Relaxed point defects in Ca2OSe (Pmmn)

Each is one defect in a periodic cell, named by the atoms that it adds and removes. Nearby atoms may have rearranged, and its site needn't be the most stable one. Unless it was free, the lattice is the bulk crystal's, which may come from another functional.

One O vacancy (Ca24O11Se12, charge +2), relaxed in r2SCAN:
47
Lattice="-4.0034 9.2039 0 -4.0034 -4.602 -8.8825 -4.0034 -4.602 8.8825" pbc="T T T"
Ca -7.001 1.184 -7.427
Se -4.937 -1.257 -7.279
O -6.993 1.183 -5.158
Ca -7.028 -1.127 -4.953
Ca -3.009 -1.068 -4.833
Ca -6.999 3.37 -4.835
Ca -9.038 1.15 -4
Ca -5.005 1.151 -3.923
O -5.01 -5.713 -3.731
Ca -5.312 -3.444 -3.748
O -5.016 -1.177 -3.71
O -4.993 3.479 -3.713
Se -7.007 -8.056 -1.693
Se -3.002 -3.451 -1.739
Se -7.042 -3.461 -1.461
Ca -8.985 -1.133 -1.462
Ca -1.019 -1.107 -1.451
Se -3.003 1.136 -1.544
Se -7.004 1.165 -1.544
Ca -8.988 3.408 -1.45
Ca -5.011 -1.106 -1.414
Ca -4.996 3.408 -1.416
Ca -7.006 -8.052 1.059
Ca -3.003 -3.451 1.396
Ca -6.985 1.144 1.446
Ca -3.023 1.158 1.448
Ca -7.011 -3.484 1.457
Se -5.009 -1.185 1.522
Se -4.997 3.492 1.518
Se -9.074 -1.043 1.596
Se -0.944 -1.048 1.566
Se -9.064 3.351 1.57
O -3.002 -3.451 3.637
O -7.018 -3.482 3.724
O -6.957 1.146 3.721
O -3.051 1.156 3.723
Ca -6.981 -1.173 3.929
Ca -3.029 -1.16 3.909
Ca -6.977 3.461 3.909
Ca -4.974 -3.45 4.881
Ca -5.004 1.15 4.942
Ca -8.698 1.144 5.134
O -5.007 -1.163 5.164
O -9.001 3.412 5.15
O -5.001 3.463 5.164
Ca -5.025 -1.17 7.421
Se -6.966 1.156 7.418

One O vacancy (Ca24O11Se12, charge +1, atomic moments summing to 0.2 μB), relaxed in r2SCAN:
47
Lattice="-4.0034 9.2039 0 -4.0034 -4.602 -8.8825 -4.0034 -4.602 8.8825" pbc="T T T"
Ca -7.002 1.172 -7.434
Se -4.977 -1.194 -7.321
O -7 1.177 -5.165
Ca -7.021 -1.132 -4.937
Ca -3.006 -1.112 -4.873
Ca -7.002 3.414 -4.873
Ca -9.025 1.151 -3.982
Ca -5.004 1.151 -3.946
Ca -5.177 -3.448 -3.845
O -5.008 -5.736 -3.72
O -5.011 -1.161 -3.712
O -4.997 3.462 -3.712
Se -3.003 -3.451 -1.63
Se -11.01 1.148 -1.614
Se -7.02 -3.453 -1.506
Ca -8.994 -1.144 -1.457
Se -3.002 1.145 -1.539
Se -7.003 1.155 -1.54
Ca -5.005 -1.124 -1.43
Ca -1.015 -1.128 -1.446
Ca -8.992 3.428 -1.446
Ca -5 3.426 -1.43
Ca -7.007 -8.053 1.223
Ca -7.01 -3.471 1.449
Ca -3.003 -3.451 1.415
Ca -7.002 1.146 1.447
Ca -3.007 1.156 1.449
Se -5.009 -1.164 1.527
Se -0.97 -1.102 1.547
Se -9.04 3.406 1.544
Se -4.999 3.469 1.527
Se -9.034 -1.105 1.559
O -7.009 -3.476 3.717
O -3.002 -3.451 3.672
O -6.982 1.146 3.718
O -3.025 1.156 3.719
Ca -6.989 -1.168 3.945
Ca -3.017 -1.157 3.932
Ca -6.989 3.458 3.932
Ca -4.986 -3.452 4.9
Ca -5.004 1.151 4.925
Ca -8.834 1.147 5.038
O -5.003 -1.158 5.166
O -9.004 3.434 5.161
O -5.004 3.459 5.166
Ca -5.015 -1.157 7.426
Se -6.993 1.15 7.375

One Se vacancy (Ca24O12Se11, charge +2), relaxed in r2SCAN:
47
Lattice="-4.0034 9.2039 0 -4.0034 -4.602 -8.8825 -4.0034 -4.602 8.8825" pbc="T T T"
Ca -7.004 1.159 -7.445
Se -5.001 -1.17 -7.337
O -7.014 1.149 -5.184
O -7.002 5.75 -5.086
Ca -7.03 -1.143 -4.957
Ca -2.996 -1.149 -4.904
Ca -7.006 3.444 -4.905
Ca -5.091 -3.438 -4.075
Ca -5 1.147 -4.061
Ca -8.982 1.156 -3.968
O -4.983 -5.71 -3.656
O -4.996 -1.17 -3.683
O -8.996 -1.148 -3.694
O -5.006 3.465 -3.685
Se -2.973 1.064 -1.551
Se -7.03 1.233 -1.56
Se -6.9 -3.447 -1.549
Ca -5.187 -0.969 -1.463
Se -11.004 1.146 -1.521
Ca -4.813 3.266 -1.465
Ca -5.162 -5.888 -1.426
Ca -9.002 -1.144 -1.435
Ca -4.838 8.185 -1.426
Ca -7.003 -3.466 1.436
Ca -3.009 1.121 1.426
Ca -6.992 1.175 1.425
Se -4.967 -1.206 1.469
Se -9.003 -1.133 1.544
Ca -11.007 1.148 1.486
Se -8.977 3.474 1.528
Se -5.038 3.505 1.466
Se -5.028 8.022 1.524
Ca -7.003 5.75 1.591
O -6.991 -3.454 3.697
O -3.049 1.146 3.677
O -6.952 1.15 3.676
O -7.003 5.75 3.762
Ca -6.973 -1.163 3.924
Ca -3.017 -1.151 4.002
Ca -6.984 3.447 4.004
Ca -8.913 1.133 4.808
Ca -5.024 -3.463 4.915
Ca -5.001 1.148 4.925
O -5.01 -1.159 5.187
O -9.023 3.404 5.227
Se -7.103 1.141 7.335
Ca -5.002 -1.163 7.447

One Se vacancy (Ca24O12Se11, charge +1, atomic moments summing to 0.2 μB), loosely relaxed in r2SCAN:
47
Lattice="-4.0034 9.2039 0 -4.0034 -4.602 -8.8825 -4.0034 -4.602 8.8825" pbc="T T T"
Ca -7.008 1.157 -7.442
Se -5.008 -1.149 -7.339
O -7.006 1.149 -5.178
O -7.002 5.75 -5.121
Ca -2.998 -1.153 -4.908
Ca -7.011 -1.148 -4.935
Ca -7.007 3.45 -4.907
Ca -5.046 -3.45 -4.006
Ca -8.999 1.149 -3.986
Ca -5.001 1.148 -4.015
O -4.993 -5.739 -3.681
O -4.997 -1.163 -3.692
O -5.006 3.458 -3.695
Se -7.008 1.177 -1.551
Se -6.941 -3.448 -1.538
Se -11.001 1.148 -1.532
Se -2.993 1.116 -1.549
Ca -4.927 3.369 -1.451
Ca -5.058 -5.813 -1.432
Ca -9.009 -1.154 -1.446
Ca -5.07 -1.073 -1.447
Ca -4.939 8.109 -1.434
Ca -6.998 -3.467 1.441
Ca -2.996 1.137 1.442
Ca -7.001 1.157 1.442
Ca -7.009 -8.053 1.47
Se -4.992 -1.171 1.506
Se -9.001 -1.148 1.546
Se -8.981 3.459 1.538
Se -5.016 3.469 1.504
Ca -7.004 5.752 1.469
Se -5.017 8.033 1.527
O -6.998 -3.454 3.704
O -6.99 1.149 3.701
O -3.013 1.148 3.701
O -7.003 5.75 3.696
Ca -6.99 -1.158 3.95
Ca -3.006 -1.154 3.973
Ca -6.994 3.45 3.977
Ca -5.007 -3.455 4.898
Ca -8.959 1.145 4.88
Ca -5.002 1.148 4.917
O -5 -1.156 5.175
O -9.015 3.433 5.201
O -4.999 3.452 5.174
Se -7.065 1.137 7.344
Ca -4.998 -1.155 7.439

One Se vacancy (Ca24O12Se11, charge -1, atomic moments summing to 0.3 μB), relaxed in r2SCAN:
47
Lattice="-4.0034 9.2039 0 -4.0034 -4.602 -8.8825 -4.0034 -4.602 8.8825" pbc="T T T"
Ca -7.014 1.155 -7.44
Se -5.003 -1.143 -7.346
O -6.996 -3.451 -5.174
O -7.008 1.151 -5.17
O -7.003 5.75 -5.148
Ca -7.006 -1.153 -4.915
Ca -2.996 -1.16 -4.893
Ca -7.007 3.456 -4.893
Ca -9.014 1.148 -3.973
Ca -5.001 1.148 -3.974
Ca -5.007 -3.452 -3.941
O -5.01 -5.755 -3.713
O -5.008 -1.149 -3.717
O -4.995 3.445 -3.717
Se -6.974 -3.446 -1.528
Se -11.004 1.149 -1.533
Se -7.004 1.096 -1.547
Se -2.995 1.201 -1.547
Ca -9.028 -1.143 -1.449
Ca -4.979 -1.114 -1.441
Ca -1.038 -1.143 -1.44
Ca -8.963 3.441 -1.438
Ca -5.02 3.41 -1.441
Ca -6.992 -3.463 1.442
Ca -7.01 1.149 1.429
Ca -2.992 1.145 1.43
Ca -7.003 5.749 1.36
Se -5.011 -5.76 1.536
Se -9.004 -1.161 1.54
Ca -11.006 1.148 1.451
Se -4.989 8.055 1.535
Se -5.018 -1.139 1.556
Se -4.986 3.435 1.559
O -6.997 -3.457 3.712
O -7.009 1.144 3.708
O -7.003 5.749 3.667
Ca -2.993 -1.155 3.938
Ca -7.007 3.449 3.939
Ca -6.999 -1.154 3.968
Ca -4.992 -3.454 4.911
Ca -8.998 1.145 4.943
Ca -5.002 1.148 4.922
O -4.984 -1.153 5.158
O -8.995 3.448 5.169
O -5.017 3.449 5.159
Ca -4.976 -1.162 7.432
Se -7.031 1.14 7.358

One Ca vacancy (Ca23O12Se12, charge -2), relaxed in r2SCAN:
47
Lattice="-4.0034 9.2039 0 -4.0034 -4.602 -8.8825 -4.0034 -4.602 8.8825" pbc="T T T"
Se -5.091 -1.182 -7.366
Ca -7 1.146 -7.45
O -7.012 1.121 -5.197
O -6.979 5.614 -5.222
Ca -7.062 -1.166 -4.939
Ca -6.958 3.412 -4.907
Ca -4.878 -3.308 -4.104
Ca -4.894 0.984 -4.055
Ca -8.992 1.175 -3.945
O -4.983 -5.722 -3.71
O -9.007 -1.149 -3.697
O -5.003 3.454 -3.723
O -5.295 -1.168 -3.575
Se -6.959 -7.996 -1.494
Ca -4.991 -5.676 -1.463
Se -7.054 -3.503 -1.493
Se -2.986 -3.412 -1.542
Se -3.017 1.118 -1.542
Se -7.023 1.187 -1.525
Ca -5.005 3.454 -1.519
Ca -5.068 -1.182 -1.421
Ca -9.006 -1.148 -1.439
Ca -4.937 8.088 -1.423
Ca -2.992 -3.412 1.442
Ca -3.01 1.111 1.44
Ca -7.013 1.162 1.433
Ca -6.977 -7.889 1.528
Ca -7.03 -3.612 1.526
Se -9.005 -1.151 1.497
Se -5.01 -1.145 1.545
Se -8.924 3.49 1.517
Se -4.995 3.451 1.483
Se -4.995 8.056 1.546
O -7.033 -3.308 3.658
O -3.028 1.134 3.697
O -6.995 1.184 3.686
O -6.977 5.772 3.698
Ca -6.948 3.471 3.943
Ca -7.051 -1.107 3.974
Ca -3.001 -1.149 4.04
Ca -5.131 -3.593 4.775
Ca -9.116 1.322 4.826
Ca -5.016 1.129 4.937
O -5.025 -1.179 5.171
O -8.716 3.472 5.305
Ca -5.014 -1.225 7.418
Se -6.985 1.115 7.358

One interstitial O atom (Ca24O13Se12, charge -2), relaxed in r2SCAN:
49
Lattice="-4.0034 9.2039 0 -4.0034 -4.602 -8.8825 -4.0034 -4.602 8.8825" pbc="T T T"
Ca -7.036 1.141 -7.411
Se -5.243 -1.148 -7.105
O -3.022 -3.417 -5.21
O -7.056 1.178 -5.145
Ca -7.046 3.507 -5.009
Ca -3.002 -1.157 -4.858
Ca -7.034 -1.161 -4.801
Ca -5.01 1.17 -4.06
Ca -5.013 -3.437 -3.964
Ca -9.005 1.185 -3.898
O -5.005 3.447 -3.753
O -5.04 -5.725 -3.705
O -9.006 -1.156 -3.692
O -4.974 -1.104 -3.684
Se -6.969 -3.147 -1.684
Se -11.043 0.837 -1.688
Se -7.022 1.196 -1.515
Se -2.977 1.166 -1.528
Ca -5 3.444 -1.479
Se -7.027 5.722 -1.533
Ca -9.002 -1.158 -1.408
Ca -4.985 -1.071 -1.439
Ca -5.027 7.966 -1.439
Ca -5.192 -5.732 -1.323
O -7.005 -5.762 -0.108
Ca -6.999 -7.667 1.222
Ca -7.008 -3.853 1.222
Se -4.988 -1.174 1.53
Se -9.008 -1.149 1.549
Se -1.022 -1.14 1.525
Ca -6.973 1.151 1.472
Ca -3.032 1.165 1.472
Se -5.004 3.447 1.521
Ca -6.977 5.726 1.474
Se -8.764 3.434 1.778
O -6.989 -3.498 3.665
O -6.95 1.111 3.737
O -3.036 1.135 3.728
O -6.97 5.755 3.731
Ca -6.966 -1.217 3.875
Ca -3.001 -1.157 3.949
Ca -6.977 3.449 4.084
Ca -9.001 1.121 4.817
Ca -4.999 -3.478 4.915
Ca -5.003 1.105 4.986
O -4.968 -1.191 5.174
O -9.038 3.393 5.2
Se -6.995 1.103 7.364
Ca -4.813 -1.178 7.557

One interstitial O atom (Ca24O13Se12, charge -1, atomic moments summing to 0.7 μB), loosely relaxed in r2SCAN:
49
Lattice="-4.0034 9.2039 0 -4.0034 -4.602 -8.8825 -4.0034 -4.602 8.8825" pbc="T T T"
Ca -7.049 1.148 -7.435
Se -5.234 -1.156 -7.207
O -3.021 -3.42 -5.221
O -7.055 1.17 -5.167
Ca -7.034 3.491 -4.982
Ca -7.049 -1.161 -4.858
Ca -3.021 -1.153 -4.859
Ca -5.029 -3.442 -3.99
Ca -5.032 1.161 -4.033
Ca -9.012 1.175 -3.928
O -5.035 -5.733 -3.721
O -5.009 -1.126 -3.703
O -5.009 3.444 -3.738
Se -7.007 -3.251 -1.657
Se -11.051 0.937 -1.655
Se -3.025 -3.458 -1.547
Ca -5.003 -1.108 -1.452
Se -7.007 1.167 -1.53
Se -2.981 1.153 -1.54
Ca -4.986 3.446 -1.465
Ca -5.017 7.988 -1.454
Ca -5.068 -5.735 -1.388
Ca -9.02 -1.152 -1.426
O -6.707 -5.743 0.163
Ca -7.006 -7.813 1.312
Ca -7.019 -3.691 1.317
Ca -6.971 5.765 1.447
Se -9.018 -1.16 1.547
Se -5.013 -1.191 1.534
Se -1.02 -1.118 1.531
Ca -6.982 1.106 1.453
Ca -3.053 1.151 1.451
Se -5.04 3.44 1.538
Se -8.84 3.44 1.686
O -7.005 -3.488 3.671
O -6.983 1.122 3.718
O -3.047 1.134 3.71
O -6.993 5.748 3.705
Ca -6.983 -1.202 3.935
Ca -3.017 -1.157 3.959
Ca -6.972 3.448 4.048
Ca -5.003 -3.469 4.916
Ca -9.011 1.127 4.853
Ca -5.016 1.115 4.971
O -4.97 -1.18 5.22
O -9.029 3.412 5.167
O -5.016 3.449 5.182
Se -6.993 1.107 7.349
Ca -4.749 -1.167 7.56

One interstitial Se atom (Ca24O12Se13, charge -2), loosely relaxed in r2SCAN:
49
Lattice="-4.0034 9.2039 0 -4.0034 -4.602 -8.8825 -4.0034 -4.602 8.8825" pbc="T T T"
Ca -7.258 1.038 -7.348
Se -5.035 -1.764 -7.027
O -7.026 1.051 -5.098
O -6.969 5.684 -5.11
Ca -2.984 -1.209 -4.92
Ca -6.967 3.378 -4.912
Ca -7.005 -1.261 -4.818
Ca -5.003 -3.495 -4.164
Ca -4.975 1.084 -3.99
Ca -8.974 1.079 -3.841
O -4.937 -1.174 -3.703
O -8.945 3.377 -3.721
O -5.004 3.352 -3.697
O -8.982 -1.204 -3.593
Se -6.664 -3.471 -1.817
Ca -4.937 -1.247 -1.467
Se -10.974 1.081 -1.488
Se -6.958 1.1 -1.508
Se -2.995 1.071 -1.502
Ca -5.006 3.406 -1.458
Ca -8.954 3.469 -1.463
Se -6.966 5.676 -1.463
Ca -5.01 7.929 -1.446
Ca -8.954 -1.257 -1.258
Se -8.967 -3.556 0.321
Ca -6.657 -3.459 1.535
Ca -3.053 1.001 1.502
Ca -10.974 1.062 1.478
Ca -6.925 1.165 1.497
Ca -6.967 5.691 1.523
Se -4.938 -1.192 1.564
Se -8.958 3.405 1.555
Se -5.016 3.386 1.571
Se -5 7.961 1.571
Se -8.917 -0.746 1.819
O -3.136 1.017 3.749
O -6.927 -3.483 3.775
O -6.853 1.139 3.75
O -6.983 5.683 3.792
Ca -6.963 -1.174 4.05
Ca -3.01 -1.229 4.099
Ca -6.953 3.391 4.095
Ca -8.965 1.071 4.771
Ca -4.99 -3.514 5.035
Ca -4.988 1.083 5.093
O -9.019 3.397 5.171
O -4.994 -1.23 5.292
Se -7.286 1.077 7.119
Ca -4.993 -1.226 7.62

One interstitial Se atom (Ca24O12Se13, charge -1, atomic moments summing to 0.6 μB), loosely relaxed in r2SCAN:
49
Lattice="-4.0034 9.2039 0 -4.0034 -4.602 -8.8825 -4.0034 -4.602 8.8825" pbc="T T T"
Ca -7.307 1.272 -7.341
Se -4.986 -1.997 -6.893
O -7.028 1.104 -5.107
O -6.884 5.657 -5.086
Ca -7.006 -1.218 -4.853
Ca -2.961 -1.21 -4.935
Ca -6.953 3.407 -4.796
Ca -4.99 -3.466 -4.099
Ca -4.96 1.104 -4
Ca -8.984 1.103 -3.856
O -4.942 -1.153 -3.7
O -8.982 3.42 -3.687
O -4.943 3.395 -3.664
O -8.98 -1.189 -3.63
Se -6.817 -3.4 -1.678
Ca -4.953 -1.194 -1.472
Se -10.953 1.073 -1.505
Se -6.96 1.138 -1.5
Se -2.996 1.105 -1.516
Se -6.97 5.712 -1.489
Ca -4.955 3.443 -1.418
Ca -8.974 3.484 -1.435
Ca -5.013 8.022 -1.442
Ca -8.961 -1.296 -1.339
Se -9.028 -4.314 0.67
Ca -6.7 -3.348 1.469
Se -4.948 -1.157 1.548
Ca -10.861 0.987 1.498
Ca -3.125 1.022 1.5
Ca -6.978 1.158 1.478
Ca -6.982 5.703 1.483
Se -1.072 -1.157 1.578
Se -8.906 -1.029 1.64
Se -8.965 3.432 1.551
Se -4.988 3.428 1.572
O -6.941 -3.48 3.718
O -6.931 1.128 3.731
O -6.968 5.701 3.746
O -3.123 1.05 3.777
Ca -6.977 -1.171 3.996
Ca -2.99 -1.203 4.038
Ca -6.953 3.404 4.053
Ca -4.983 -3.515 4.908
Ca -8.947 1.117 4.933
Ca -5.002 1.091 5.035
O -4.995 -1.227 5.206
O -9.004 3.43 5.171
Se -7.131 1.23 7.241
Ca -4.949 -1.39 7.442

One interstitial Ca atom (Ca25O12Se12, charge +2), relaxed in r2SCAN:
49
Lattice="-4.0034 9.2039 0 -4.0034 -4.602 -8.8825 -4.0034 -4.602 8.8825" pbc="T T T"
Ca -6.978 1.185 -7.465
Se -4.992 -1.076 -7.423
Ca -4.966 -3.431 -6.115
O -6.95 -3.421 -5.25
O -6.979 5.777 -5.284
O -6.981 1.181 -5.188
Ca -7.022 -1.094 -4.911
Ca -2.941 -1.116 -4.874
Ca -6.938 3.458 -4.899
Ca -8.989 1.192 -3.996
Ca -4.976 1.166 -3.992
O -4.974 -5.648 -3.746
O -4.994 -1.197 -3.736
O -8.978 -1.119 -3.726
O -4.98 3.476 -3.723
Ca -5.032 -3.424 -3.389
Se -10.966 1.182 -1.584
Se -2.994 1.173 -1.585
Se -7.037 -3.44 -1.458
Ca -8.978 -1.143 -1.473
Se -6.984 1.183 -1.541
Ca -4.983 3.507 -1.472
Se -6.949 5.797 -1.493
Ca -4.958 8.092 -1.475
Ca -5.004 -1.016 -1.406
Ca -8.953 3.378 -1.413
Ca -10.508 1.156 1.243
Ca -3.432 1.205 1.24
Ca -6.961 -3.435 1.465
Ca -2.995 -3.416 1.45
Se -8.932 -1.169 1.527
Se -5.012 -1.14 1.539
Ca -6.974 1.177 1.462
Se -8.94 3.505 1.536
Se -5.02 3.522 1.528
Se -4.971 8.029 1.451
O -6.979 -3.444 3.713
O -2.978 -3.409 3.703
O -6.976 1.178 3.703
Ca -6.983 -1.135 3.971
Ca -3.019 -1.14 3.989
Ca -6.977 3.491 3.969
Ca -4.977 -3.427 4.901
Ca -8.946 1.178 4.912
Ca -5.012 1.179 4.919
O -4.984 -1.119 5.16
O -8.975 3.472 5.161
Se -6.985 1.177 7.32
Ca -4.997 -1.138 7.409

O in place of one Ca atom (Ca23O13Se12, charge +2), loosely relaxed in r2SCAN:
48
Lattice="-4.0034 9.2039 0 -4.0034 -4.602 -8.8825 -4.0034 -4.602 8.8825" pbc="T T T"
Ca -7.112 1.227 -7.553
Se -4.682 -1.571 -7.548
O -6.963 1.116 -5.341
Ca -7.02 3.564 -5.085
Ca -3.042 -1.301 -5.017
Ca -7.02 -1.194 -4.991
O -3.065 -3.481 -4.698
Ca -8.894 1.137 -4.167
Ca -5.039 1.135 -4.066
Ca -5.096 -3.467 -3.935
O -5.073 -5.832 -3.787
O -5.066 -1.154 -3.769
O -5.029 3.422 -3.772
Se -7.079 -3.562 -1.613
Se -7.165 1.111 -1.596
Se -2.963 1.137 -1.63
Ca -8.949 3.486 -1.608
Ca -8.935 -1.304 -1.522
Ca -1.222 -1.29 -1.525
Ca -5.055 -1.157 -1.507
Ca -5.097 3.423 -1.517
Se -3.114 -3.505 -1.409
Se -11.021 1.118 1.165
Se -4.898 -5.511 1.274
Ca -7.053 -3.404 1.337
Se -9.088 -1.181 1.402
Se -1.03 -1.154 1.407
Ca -7.168 1.13 1.398
Ca -3.055 1.066 1.383
Se -5.068 -1.179 1.492
Se -4.953 3.45 1.483
Ca -6.897 5.855 1.473
O -9.604 2.133 2.036
O -7.099 -3.503 3.556
O -7.037 1.147 3.631
O -3.048 1.13 3.637
O -7.006 5.746 3.739
Ca -7.073 -1.162 3.887
Ca -3.048 -1.155 3.941
Ca -6.993 3.445 3.935
Ca -5.144 -3.481 4.695
Ca -5.046 1.127 4.784
Ca -8.999 1.132 4.902
O -4.986 -5.72 5.128
O -5.047 -1.207 5.129
O -5.035 3.455 5.136
Ca -5.208 -1.062 7.332
Se -7.064 1.173 7.279

O in place of one Ca atom (Ca23O13Se12, charge +4), loosely relaxed in r2SCAN:
48
Lattice="-4.0034 9.2039 0 -4.0034 -4.602 -8.8825 -4.0034 -4.602 8.8825" pbc="T T T"
Se -4.826 -1.459 -7.561
Ca -7.067 1.371 -7.59
O -3.009 -3.406 -5.783
O -6.962 1.215 -5.37
Ca -7.049 -1.129 -5.124
Ca -6.98 3.553 -4.947
Ca -3.03 -1.223 -4.795
Ca -8.911 1.171 -4.214
Ca -5.208 -3.45 -4.12
Ca -5.025 1.156 -4.122
O -5.073 -5.774 -3.815
O -5.103 -1.165 -3.838
O -4.95 3.464 -3.842
O -3.007 -3.44 -3.404
Se -7.002 -3.562 -1.658
Se -2.926 1.099 -1.713
Se -7.1 1.186 -1.698
Se -3.011 -3.432 -1.576
Ca -8.83 -1.295 -1.588
Ca -5.098 -1.105 -1.577
Ca -4.942 3.39 -1.582
Ca -8.911 3.524 -1.614
Ca -1.055 -1.202 -1.544
Ca -7.009 -3.546 1.303
Ca -6.943 1.089 1.276
Ca -3.059 1.076 1.271
Se -6.953 -7.837 1.4
Se -5.02 -1.286 1.378
Se -9.111 -0.96 1.352
Se -0.983 -1.029 1.414
Se -9.193 3.118 1.358
Se -5.028 3.544 1.365
Ca -6.858 5.892 1.418
O -7.052 -3.55 3.529
O -6.934 1.135 3.529
O -3.092 1.162 3.522
O -7.004 5.744 3.613
Ca -7.001 -1.187 3.767
Ca -3.058 -1.143 3.844
Ca -6.929 3.447 3.832
Ca -5.083 -3.467 4.66
Ca -8.806 1.148 4.795
Ca -5.011 1.145 4.76
O -5.015 -1.202 5.059
O -8.911 3.478 5.092
O -5.003 3.494 5.069
Se -7.011 1.212 7.235
Ca -5.2 -1.03 7.259

O in place of one Ca atom (Ca23O13Se12, charge -2), loosely relaxed in r2SCAN:
48
Lattice="-4.0034 9.2039 0 -4.0034 -4.602 -8.8825 -4.0034 -4.602 8.8825" pbc="T T T"
Ca -6.977 1.177 -7.501
Se -5.064 -1.186 -7.328
O -6.975 5.567 -5.254
Ca -7.212 -1.175 -5.151
O -7.026 1.104 -5.248
Ca -6.945 3.386 -4.916
Ca -4.88 -3.31 -4.154
Ca -4.883 0.953 -4.107
Ca -8.982 1.176 -3.938
O -4.988 3.424 -3.747
O -8.97 3.482 -3.72
O -5.684 -1.177 -3.521
O -4.174 -1.191 -3.536
Ca -4.946 -5.686 -1.461
Se -6.993 -3.517 -1.5
Ca -8.934 -1.154 -1.46
Se -10.93 1.186 -1.512
Se -6.978 1.175 -1.549
Se -2.948 1.158 -1.537
Ca -4.964 3.429 -1.542
Se -6.925 5.721 -1.519
Ca -4.934 -1.197 -1.383
Ca -4.904 8.072 -1.428
Ca -2.978 1.075 1.404
Ca -7.002 1.155 1.415
Se -5.01 3.44 1.441
Ca -6.973 5.766 1.444
Ca -6.954 -7.909 1.504
Ca -6.996 -3.616 1.511
Se -8.983 -1.156 1.482
Se -4.979 -1.153 1.543
Se -8.925 3.47 1.527
Se -4.98 8.045 1.531
O -7.016 -3.287 3.634
O -3.042 1.122 3.658
O -6.981 1.18 3.672
O -6.96 5.761 3.702
Ca -6.953 3.461 3.939
Ca -2.99 -1.16 4.033
Ca -7.04 -1.105 3.972
Ca -5.135 -3.603 4.77
Ca -9.133 1.321 4.806
Ca -5.007 1.115 4.942
O -5.003 -1.183 5.172
O -4.99 3.446 5.153
O -8.713 3.462 5.301
Se -6.948 1.119 7.323
Ca -4.969 -1.219 7.424

O in place of one Ca atom (Ca23O13Se12, charge -4), loosely relaxed in r2SCAN:
48
Lattice="-4.0034 9.2039 0 -4.0034 -4.602 -8.8825 -4.0034 -4.602 8.8825" pbc="T T T"
Ca -7.045 1.23 -7.53
Se -5.044 -1.089 -7.302
O -7.232 1.164 -5.345
O -7.161 5.559 -5.29
Ca -7.164 -1.086 -5.079
Ca -6.902 3.359 -4.838
Ca -5.008 -3.334 -4.084
Ca -4.317 0.387 -4.007
Ca -9.035 1.175 -3.961
Ca -5.606 6.389 -3.975
O -5.052 -5.731 -3.736
O -5.009 3.535 -3.743
O -5.699 -1.277 -3.564
O -3.014 -1.211 -3.001
Ca -4.814 -1.321 -1.565
Ca -1.223 -1.004 -1.587
Se -7.036 1.154 -1.568
Ca -5.012 3.448 -1.599
Se -6.996 -7.97 -1.479
Ca -5.033 -5.778 -1.465
Se -7.031 -3.521 -1.471
Ca -9.019 -1.15 -1.508
Se -2.965 1.435 -1.472
Se -7.049 5.454 -1.434
Se -4.944 -1.166 1.412
Se -1.064 -1.114 1.399
Ca -6.98 1.078 1.353
Ca -3.022 1.171 1.39
Se -4.999 3.45 1.393
Ca -6.983 5.741 1.389
Ca -7.038 -7.962 1.486
Ca -6.971 -3.529 1.484
Se -9.009 -1.158 1.461
Se -8.964 3.404 1.563
O -6.799 1.15 3.543
O -6.826 -3.245 3.595
O -3.047 1.137 3.616
O -6.942 5.784 3.611
Ca -6.858 3.401 3.8
Ca -2.989 -1.137 3.905
Ca -7.108 -1.048 4.055
Ca -4.96 -3.538 4.785
Ca -4.971 1.139 4.913
O -4.944 -1.151 5.148
O -5.01 3.455 5.139
O -8.347 3.581 5.299
Se -6.985 1.143 7.31
Ca -4.981 -1.11 7.416

O in place of one Ca atom (Ca23O13Se12, charge +3, atomic moments summing to 0.7 μB), loosely relaxed in r2SCAN:
48
Lattice="-4.0034 9.2039 0 -4.0034 -4.602 -8.8825 -4.0034 -4.602 8.8825" pbc="T T T"
Se -4.796 -1.46 -7.605
Ca -7.081 1.325 -7.576
O -3.039 -3.441 -5.878
O -6.941 1.21 -5.353
Ca -7.028 -1.133 -5.125
Ca -6.983 3.561 -4.956
Ca -3 -1.256 -4.913
Ca -8.892 1.179 -4.199
Ca -5.204 -3.458 -4.088
Ca -5.007 1.152 -4.123
O -5.07 -1.165 -3.85
O -5.06 -5.772 -3.753
O -4.946 3.466 -3.835
O -2.994 -3.435 -3.496
Se -7.01 -3.558 -1.671
Se -3.017 -3.447 -1.675
Se -2.909 1.116 -1.697
Se -7.108 1.178 -1.684
Ca -8.823 -1.306 -1.588
Ca -5.083 -1.097 -1.581
Ca -4.947 3.392 -1.573
Ca -1.085 -1.213 -1.509
Ca -8.926 3.521 -1.511
Se -7.099 -7.974 1.276
Ca -6.951 -3.55 1.301
Se -9.128 -0.995 1.328
Ca -3.043 1.058 1.291
Ca -7.036 1.203 1.296
Se -5.049 -1.215 1.369
Se -1.095 -1.211 1.441
Se -8.92 3.546 1.445
Se -4.923 3.51 1.37
Ca -6.993 5.75 1.464
O -7.077 -3.531 3.531
O -6.94 1.144 3.538
O -3.068 1.155 3.533
Ca -7.011 -1.178 3.731
O -6.991 5.754 3.709
Ca -3.036 -1.16 3.86
Ca -6.958 3.46 3.857
Ca -5.106 -3.481 4.647
Ca -5.006 1.147 4.731
Ca -8.789 1.153 4.814
O -5.03 -1.196 5.046
O -8.928 3.475 5.139
O -4.984 3.487 5.073
Ca -5.215 -1.012 7.243
Se -7.017 1.234 7.228
